Relaxed structures from a DFT study of these cases:
- As in place of one Ni atom in the top plane of the Ni-terminated δ-Ni2Si(100) surface; axes b < a < c
- As in place of one Ni atom 0.7 Å below the Ni-terminated δ-Ni2Si(100) surface; axes b < a < c
- As in place of one Ni atom 3.8 Å below the Ni-terminated δ-Ni2Si(100) surface; axes b < a < c
- As in place of one Ni atom 4.4 Å below the Ni-terminated δ-Ni2Si(100) surface; axes b < a < c

They can include metastable forms, forms that only their symmetry keeps from distorting, and reference structures, such as a clean host or a free molecule. Many lattices were held, and may come from another functional. Learned potentials proposed many of the starting structures, and made any amorphous part.

A slab (1 As, 39 Ni and 20 Si atoms), relaxed in rev-vdW-DF2 with the first 24 atoms held:
60
Lattice="7.9554 0 0 -3.4654 6.5672 0 0 0 25.6" pbc="T T F"
Ni 0.833 1.489 5.5
Ni -0.9 4.773 5.5
Ni 3.056 2.662 6.145
Ni 1.323 5.945 6.145
Si 6.811 0.446 6.372
Si 5.078 3.729 6.372
Si 2.833 0.446 6.732
Si 1.101 3.729 6.732
Ni -0.922 2.662 6.958
Ni -2.655 5.945 6.958
Ni 4.811 1.489 7.603
Ni 3.078 4.773 7.603
Ni 1.412 1.794 8.006
Ni -0.321 5.078 8.006
Ni 7.145 0.622 8.652
Ni 5.412 3.905 8.652
Si 3.39 2.838 8.878
Si 1.657 6.122 8.878
Si -0.588 2.838 9.238
Si -2.321 6.122 9.238
Ni 3.167 0.622 9.464
Ni 1.434 3.905 9.464
Ni 5.39 1.794 10.109
Ni 3.657 5.078 10.109
Ni 0.816 1.479 10.528
Ni -0.917 4.764 10.528
Ni 3.054 2.655 11.144
Ni 1.315 5.949 11.144
Si 6.806 0.445 11.399
Si 5.075 3.726 11.399
Si 2.818 0.439 11.742
Si 1.088 3.724 11.732
Ni -0.922 2.662 12.016
Ni -2.662 5.942 12.021
Ni 4.803 1.485 12.603
Ni 3.055 4.761 12.579
Ni 1.406 1.8 13.023
Ni -0.32 5.071 13.023
Ni 7.152 0.646 13.683
Ni 5.436 3.898 13.682
Si 3.393 2.851 13.893
Si 1.669 6.117 13.892
Si -0.59 2.838 14.315
Si -2.324 6.12 14.304
Ni 3.166 0.622 14.407
Ni 1.429 3.903 14.495
Ni 3.639 5.067 14.997
Ni 5.357 1.778 15.118
Ni 0.913 1.547 15.568
Ni -0.806 4.805 15.569
Ni 3.111 2.604 16.171
Ni 1.307 6.022 16.17
Si 6.866 0.401 16.44
Si 5.073 3.798 16.445
Si 2.751 0.402 16.659
Ni -0.94 2.651 16.777
Si 1.125 3.741 16.815
Ni -2.649 5.948 16.808
Ni 3.1 4.785 17.35
As 4.841 1.502 17.702

A slab (1 As, 39 Ni and 20 Si atoms), relaxed in rev-vdW-DF2 with the first 24 atoms held:
60
Lattice="7.9554 0 0 -3.4654 6.5672 0 0 0 25.6" pbc="T T F"
Ni 0.833 1.489 5.5
Ni -0.9 4.773 5.5
Ni 3.056 2.662 6.145
Ni 1.323 5.945 6.145
Si 6.811 0.446 6.372
Si 5.078 3.729 6.372
Si 2.833 0.446 6.732
Si 1.101 3.729 6.732
Ni -0.922 2.662 6.958
Ni -2.655 5.945 6.958
Ni 4.811 1.489 7.603
Ni 3.078 4.773 7.603
Ni 1.412 1.794 8.006
Ni -0.321 5.078 8.006
Ni 7.145 0.622 8.652
Ni 5.412 3.905 8.652
Si 3.39 2.838 8.878
Si 1.657 6.122 8.878
Si -0.588 2.838 9.238
Si -2.321 6.122 9.238
Ni 3.167 0.622 9.464
Ni 1.434 3.905 9.464
Ni 5.39 1.794 10.109
Ni 3.657 5.078 10.109
Ni 0.823 1.484 10.531
Ni -0.915 4.766 10.532
Ni 3.054 2.657 11.138
Ni 1.325 5.946 11.141
Si 6.813 0.448 11.374
Si 5.074 3.727 11.407
Si 2.829 0.44 11.744
Si 1.093 3.725 11.744
Ni -0.921 2.672 12.018
Ni -2.65 5.944 12.026
Ni 4.799 1.488 12.598
Ni 3.061 4.754 12.584
Ni 1.412 1.788 13.028
Ni -0.315 5.083 13.024
Ni 7.148 0.635 13.609
Ni 5.429 3.91 13.7
Si 3.393 2.843 13.898
Si 1.664 6.114 13.918
Si -0.601 2.817 14.321
Si -2.338 6.147 14.336
Ni 3.169 0.621 14.457
Ni 1.416 3.881 14.488
Ni 3.613 5.146 15.021
Ni 5.428 1.69 15.123
Ni -0.774 4.84 15.512
Ni 0.814 1.535 15.61
Ni 3.023 2.574 16.132
Si 5.016 3.677 16.156
Ni 1.386 5.942 16.196
Si 6.81 0.444 16.688
Si 2.893 0.407 16.757
Ni -2.581 5.95 16.839
Ni -0.948 2.76 16.894
Si 1.182 3.747 16.871
Ni 3.28 4.69 17.444
As 5.612 4.202 18.388

A slab (1 As, 39 Ni and 20 Si atoms), relaxed in rev-vdW-DF2 with the first 24 atoms held:
60
Lattice="7.9554 0 0 -3.4654 6.5672 0 0 0 25.6" pbc="T T F"
Ni 0.833 1.489 5.5
Ni -0.9 4.773 5.5
Ni 3.056 2.662 6.145
Ni 1.323 5.945 6.145
Si 6.811 0.446 6.372
Si 5.078 3.729 6.372
Si 2.833 0.446 6.732
Si 1.101 3.729 6.732
Ni -0.922 2.662 6.958
Ni -2.655 5.945 6.958
Ni 4.811 1.489 7.603
Ni 3.078 4.773 7.603
Ni 1.412 1.794 8.006
Ni -0.321 5.078 8.006
Ni 7.145 0.622 8.652
Ni 5.412 3.905 8.652
Si 3.39 2.838 8.878
Si 1.657 6.122 8.878
Si -0.588 2.838 9.238
Si -2.321 6.122 9.238
Ni 3.167 0.622 9.464
Ni 1.434 3.905 9.464
Ni 5.39 1.794 10.109
Ni 3.657 5.078 10.109
Ni 0.836 1.5 10.534
Ni -0.897 4.764 10.539
Ni 3.064 2.662 11.127
Ni 1.331 5.952 11.153
Si 6.818 0.455 11.347
Si 5.081 3.724 11.408
Si 2.84 0.448 11.743
Si 1.107 3.732 11.746
Ni -0.909 2.679 12.022
Ni -2.637 5.946 11.97
Ni 4.783 1.508 12.609
Ni 3.084 4.741 12.582
Ni 1.462 1.818 13.05
Ni -0.298 5.094 13.056
Ni 7.19 0.651 13.562
Ni 5.447 3.918 13.707
Si 1.697 6.135 13.895
Si 3.424 2.854 13.971
Si -2.3 6.158 14.236
Si -0.544 2.839 14.328
Ni 1.458 3.912 14.511
Ni 3.178 0.611 14.552
Ni 5.49 1.709 15.028
Ni 3.676 5.207 15.003
Ni 0.792 1.42 15.615
Ni -0.863 4.869 15.553
Ni 2.94 2.555 16.21
Si 4.978 3.624 16.228
Ni 1.432 5.905 16.166
Si 6.864 0.463 16.728
Si 2.909 0.334 16.878
Ni -0.893 2.782 16.889
Si 1.184 3.762 16.869
Ni 4.845 1.502 17.371
Ni 3.411 4.812 17.387
As -1.854 4.881 17.948

A slab (1 As, 39 Ni and 20 Si atoms), relaxed in rev-vdW-DF2 with the first 24 atoms held:
60
Lattice="7.9554 0 0 -3.4654 6.5672 0 0 0 25.6" pbc="T T F"
Ni 0.833 1.489 5.5
Ni -0.9 4.773 5.5
Ni 3.056 2.662 6.145
Ni 1.323 5.945 6.145
Si 6.811 0.446 6.372
Si 5.078 3.729 6.372
Si 2.833 0.446 6.732
Si 1.101 3.729 6.732
Ni -0.922 2.662 6.958
Ni -2.655 5.945 6.958
Ni 4.811 1.489 7.603
Ni 3.078 4.773 7.603
Ni 1.412 1.794 8.006
Ni -0.321 5.078 8.006
Ni 7.145 0.622 8.652
Ni 5.412 3.905 8.652
Si 3.39 2.838 8.878
Si 1.657 6.122 8.878
Si -0.588 2.838 9.238
Si -2.321 6.122 9.238
Ni 3.167 0.622 9.464
Ni 1.434 3.905 9.464
Ni 5.39 1.794 10.109
Ni 3.657 5.078 10.109
Ni 0.836 1.512 10.53
Ni -0.879 4.762 10.53
Ni 3.067 2.664 11.149
Ni 1.331 5.953 11.149
Si 6.817 0.465 11.369
Si 5.098 3.723 11.369
Si 1.112 3.735 11.749
Si 2.843 0.45 11.759
Ni -2.641 5.953 11.905
Ni -0.895 2.676 12.039
Ni 4.809 1.488 12.587
Ni 3.094 4.782 12.579
Ni 1.419 1.812 13.065
Ni -0.303 5.074 13.065
Ni 7.161 0.654 13.632
Ni 5.448 3.9 13.631
Si 3.424 2.859 13.898
Si 1.693 6.139 13.898
Si -2.313 6.125 14.132
Si -0.557 2.854 14.373
Ni 3.158 0.617 14.491
Ni 1.451 3.914 14.482
Ni 5.378 1.789 15.014
Ni 3.711 5.107 15.029
Ni 0.866 1.238 15.688
Ni -1.088 4.942 15.688
Ni 2.997 2.686 16.126
Ni 1.31 5.884 16.126
Si 6.742 0.435 16.619
Si 5.031 3.679 16.62
Ni -0.902 2.672 16.684
Si 2.937 0.501 16.802
Si 1.103 3.73 16.82
Ni 4.849 1.509 17.397
Ni 3.187 4.83 17.412
As -2.583 5.984 17.72

A slab (1 As, 39 Ni and 20 Si atoms), relaxed in rev-vdW-DF2 with the first 24 atoms held:
60
Lattice="7.9554 0 0 -3.4654 6.5672 0 0 0 25.6" pbc="T T F"
Ni 0.833 1.489 5.5
Ni -0.9 4.773 5.5
Ni 3.056 2.662 6.145
Ni 1.323 5.945 6.145
Si 6.811 0.446 6.372
Si 5.078 3.729 6.372
Si 2.833 0.446 6.732
Si 1.101 3.729 6.732
Ni -0.922 2.662 6.958
Ni -2.655 5.945 6.958
Ni 4.811 1.489 7.603
Ni 3.078 4.773 7.603
Ni 1.412 1.794 8.006
Ni -0.321 5.078 8.006
Ni 7.145 0.622 8.652
Ni 5.412 3.905 8.652
Si 3.39 2.838 8.878
Si 1.657 6.122 8.878
Si -0.588 2.838 9.238
Si -2.321 6.122 9.238
Ni 3.167 0.622 9.464
Ni 1.434 3.905 9.464
Ni 5.39 1.794 10.109
Ni 3.657 5.078 10.109
Ni 0.866 1.507 10.502
Ni -0.934 4.754 10.537
Ni 3.075 2.672 11.159
Ni 1.312 5.94 11.152
Si 6.82 0.451 11.297
Si 5.088 3.734 11.552
Si 2.828 0.435 11.739
Si 1.089 3.731 11.739
Ni -0.914 2.649 11.965
Ni -2.661 5.959 11.965
Ni 4.803 1.499 12.586
Ni 3.082 4.761 12.586
Ni 1.387 1.781 13.006
Ni -0.409 5.032 13.023
Ni 7.148 0.624 13.525
Si 3.381 2.833 13.795
Si 1.617 6.1 13.862
Si -0.592 2.81 14.233
Si -2.347 6.134 14.233
Ni 3.142 0.644 14.459
Ni 1.439 3.872 14.459
Ni 5.483 1.588 15.036
Ni 3.539 5.272 15.036
Ni -0.701 4.878 15.472
Ni 0.771 1.457 15.627
As 5.212 3.8 15.555
Ni 3.07 2.669 16.132
Ni 1.343 5.955 16.149
Si 2.807 0.436 16.798
Si 1.078 3.713 16.799
Si 6.819 0.45 16.882
Ni -1.05 2.777 16.892
Ni -2.631 5.774 16.893
Ni 4.789 1.454 17.485
Ni 3.037 4.774 17.485
Si 4.9 3.634 18.06

A slab (1 As, 39 Ni and 20 Si atoms), relaxed in rev-vdW-DF2 with the first 24 atoms held:
60
Lattice="7.9554 0 0 -3.4654 6.5672 0 0 0 25.6" pbc="T T F"
Ni 0.833 1.489 5.5
Ni -0.9 4.773 5.5
Ni 3.056 2.662 6.145
Ni 1.323 5.945 6.145
Si 6.811 0.446 6.372
Si 5.078 3.729 6.372
Si 2.833 0.446 6.732
Si 1.101 3.729 6.732
Ni -0.922 2.662 6.958
Ni -2.655 5.945 6.958
Ni 4.811 1.489 7.603
Ni 3.078 4.773 7.603
Ni 1.412 1.794 8.006
Ni -0.321 5.078 8.006
Ni 7.145 0.622 8.652
Ni 5.412 3.905 8.652
Si 3.39 2.838 8.878
Si 1.657 6.122 8.878
Si -0.588 2.838 9.238
Si -2.321 6.122 9.238
Ni 3.167 0.622 9.464
Ni 1.434 3.905 9.464
Ni 5.39 1.794 10.109
Ni 3.657 5.078 10.109
Ni 0.79 1.467 10.559
Ni -0.928 4.757 10.553
Ni 3.08 2.675 11.12
Ni 1.303 5.935 11.108
Si 6.771 0.425 11.418
Si 5.062 3.721 11.444
Si 2.797 0.501 11.709
Si 1.126 3.668 11.709
Ni -0.93 2.637 12.095
Ni -2.68 5.954 12.094
Ni 4.751 1.425 12.659
Ni 2.99 4.76 12.658
Ni 1.402 1.79 13.075
As -0.539 4.965 13.226
Ni 7.141 0.621 13.673
Ni 5.353 3.876 13.74
Si 3.322 2.803 14.006
Si 1.765 6.179 14.158
Ni 3.076 0.532 14.558
Si -0.737 2.672 14.572
Ni 1.308 3.881 14.557
Si -2.543 6.094 14.572
Ni 5.223 1.753 15.165
Ni 3.527 4.965 15.165
Ni 0.889 1.52 15.679
Ni -0.979 4.732 15.752
Ni 2.993 2.631 16.237
Ni 1.196 5.88 16.311
Si 2.723 0.42 16.909
Ni -1.021 2.54 16.905
Si 1.016 3.656 16.909
Ni -2.813 5.936 16.905
Si 4.952 3.665 17.005
Si 6.583 0.327 17.19
Ni 4.667 1.453 17.588
Ni 2.966 4.678 17.588
